Relaxed structures: AlOCl on Bi2Se3

In the stack, the two sheets are strained by up to about 3% to share a cell.

The stack (Al32Bi26Cl32O32Se39), relaxed in r2SCAN+rVV10:
161
Lattice="14.6844 0 0 -7.3592 12.7073 0 0 0 29.392" pbc="T T F"
Se 10.731 0.976 6.958
Se 6.775 1.955 6.957
Se 2.82 2.931 6.958
Se -1.135 3.908 6.959
Se 9.596 4.888 6.958
Se 5.64 5.863 6.958
Se 1.685 6.84 6.958
Se -2.269 7.818 6.958
Se 8.461 8.796 6.959
Se 4.506 9.772 6.958
Se 0.55 10.751 6.957
Se -3.404 11.729 6.959
Se -7.358 12.705 6.959
Bi 8.471 0.325 8.545
Bi 4.518 1.303 8.543
Bi 0.562 2.282 8.542
Bi 11.29 3.258 8.543
Bi 7.336 4.235 8.544
Bi 3.382 5.213 8.543
Bi -0.573 6.192 8.543
Bi 10.157 7.168 8.543
Bi 6.201 8.145 8.543
Bi 2.246 9.123 8.544
Bi -1.706 10.101 8.544
Bi -5.662 11.079 8.542
Bi 5.065 12.056 8.543
Se 2.26 0.651 10.505
Se 12.987 1.626 10.502
Se 9.03 2.608 10.501
Se 5.081 3.586 10.502
Se 1.123 4.561 10.503
Se -2.832 5.539 10.504
Se 7.899 6.517 10.505
Se 3.942 7.492 10.498
Se -0.013 8.472 10.502
Se -3.963 9.45 10.506
Se 6.764 10.425 10.503
Se 2.804 11.402 10.497
Se -1.144 12.386 10.5
Bi 0.004 0 12.451
Bi 10.723 0.979 12.453
Bi 6.774 1.955 12.471
Bi 2.826 2.931 12.46
Bi -1.135 3.911 12.456
Bi 9.593 4.89 12.464
Bi 5.64 5.865 12.462
Bi 1.685 6.841 12.46
Bi -2.27 7.821 12.467
Bi 8.462 8.799 12.458
Bi 4.5 9.775 12.451
Bi 0.546 10.752 12.467
Bi -3.4 11.73 12.468
Se 0.57 2.28 14.031
Se 11.287 3.249 14.04
Se 3.379 5.219 14.045
Se -0.571 6.182 14.045
Se 6.2 8.16 14.036
Se 2.238 9.125 14.044
Se -5.652 11.084 14.042
Se 5.061 12.057 14.022
Se 8.466 0.325 14.055
Se 4.519 1.309 14.06
Se 7.334 4.244 14.056
Se 10.156 7.17 14.053
Se -1.707 10.097 14.062
Cl 2.594 0.962 17.415
Cl 9.955 0.967 17.419
Cl 7.19 2.543 17.417
Cl -0.164 2.554 17.435
Cl 4.437 4.135 17.418
Cl 11.782 4.154 17.431
Cl 1.674 5.729 17.416
Cl 9.019 5.724 17.419
Cl -1.08 7.327 17.425
Cl 6.265 7.304 17.434
Cl -3.835 8.911 17.417
Cl 3.521 8.906 17.423
Cl 0.755 10.493 17.413
Cl 8.084 10.485 17.429
Cl -2.002 12.083 17.415
Cl 5.346 12.085 17.443
Al 3.981 0.171 19.084
Al 11.324 0.172 19.095
Al 1.225 1.758 19.09
Al 8.57 1.758 19.085
Al -1.53 3.349 19.097
Al 5.814 3.346 19.087
Al 3.058 4.936 19.085
Al 10.399 4.937 19.09
Al 0.301 6.525 19.088
Al 7.646 6.522 19.091
Al -2.455 8.115 19.088
Al 4.89 8.112 19.094
Al -5.209 9.701 19.088
Al 2.134 9.701 19.086
Al -0.622 11.289 19.084
Al 6.721 11.288 19.099
O 0.311 0.17 19.52
O 7.653 0.169 19.514
O 4.897 1.758 19.514
O 12.239 1.76 19.522
O 2.141 3.347 19.515
O 9.484 3.347 19.516
O -0.614 4.937 19.519
O 6.729 4.933 19.518
O -3.371 6.526 19.517
O 3.972 6.523 19.516
O 1.218 8.112 19.514
O 8.56 8.111 19.518
O -1.539 9.702 19.515
O 5.804 9.7 19.522
O -4.295 11.29 19.514
O 3.049 11.289 19.517
O 2.605 0.965 20.275
O 9.945 0.964 20.277
O -0.151 2.553 20.283
O 7.191 2.552 20.275
O 4.435 4.141 20.275
O 11.777 4.143 20.282
O 1.68 5.73 20.275
O 9.022 5.729 20.277
O -1.076 7.319 20.278
O 6.267 7.317 20.283
O -3.831 8.908 20.276
O 3.51 8.906 20.278
O 0.756 10.494 20.273
O 8.099 10.494 20.281
O -2 12.084 20.274
O 5.342 12.084 20.287
Al 6.275 0.964 20.703
Al 13.618 0.965 20.709
Al 3.52 2.553 20.704
Al 10.861 2.554 20.707
Al 0.765 4.142 20.706
Al 8.106 4.14 20.705
Al -1.991 5.732 20.707
Al 5.351 5.729 20.706
Al 2.595 7.318 20.704
Al 9.938 7.319 20.705
Al -0.16 8.907 20.704
Al 7.183 8.905 20.708
Al -2.915 10.496 20.704
Al 4.426 10.495 20.708
Al -5.669 12.084 20.706
Al 1.671 12.083 20.704
Cl 0.312 0.169 22.375
Cl 7.651 0.168 22.371
Cl 4.897 1.757 22.371
Cl 12.238 1.758 22.375
Cl 2.142 3.346 22.372
Cl 9.482 3.345 22.373
Cl -0.614 4.935 22.374
Cl 6.728 4.933 22.373
Cl -3.37 6.523 22.373
Cl 3.972 6.522 22.372
Cl 1.217 8.111 22.371
Cl 8.561 8.11 22.373
Cl -1.538 9.7 22.371
Cl 5.804 9.699 22.375
Cl -4.293 11.288 22.372
Cl 3.046 11.287 22.373
